Relaxed crystal structures

Ce2(CN2)3 (C2/m), relaxed in r2SCAN:
{"group": "C2/m", "cell": {"a": 15.032, "b": 3.993, "c": 5.358, "beta": 96.61}, "sites": [["Ce", "4i", 0.1349, 0, 0.5732], ["C", "2a", 0, 0, 0], ["C", "4i", 0.3269, 0, 0.905], ["N", "4i", 0.0102, 0, 0.2301], ["N", "4i", 0.3094, 0, 0.6732], ["N", "4i", 0.3417, 0, 0.1322]]}
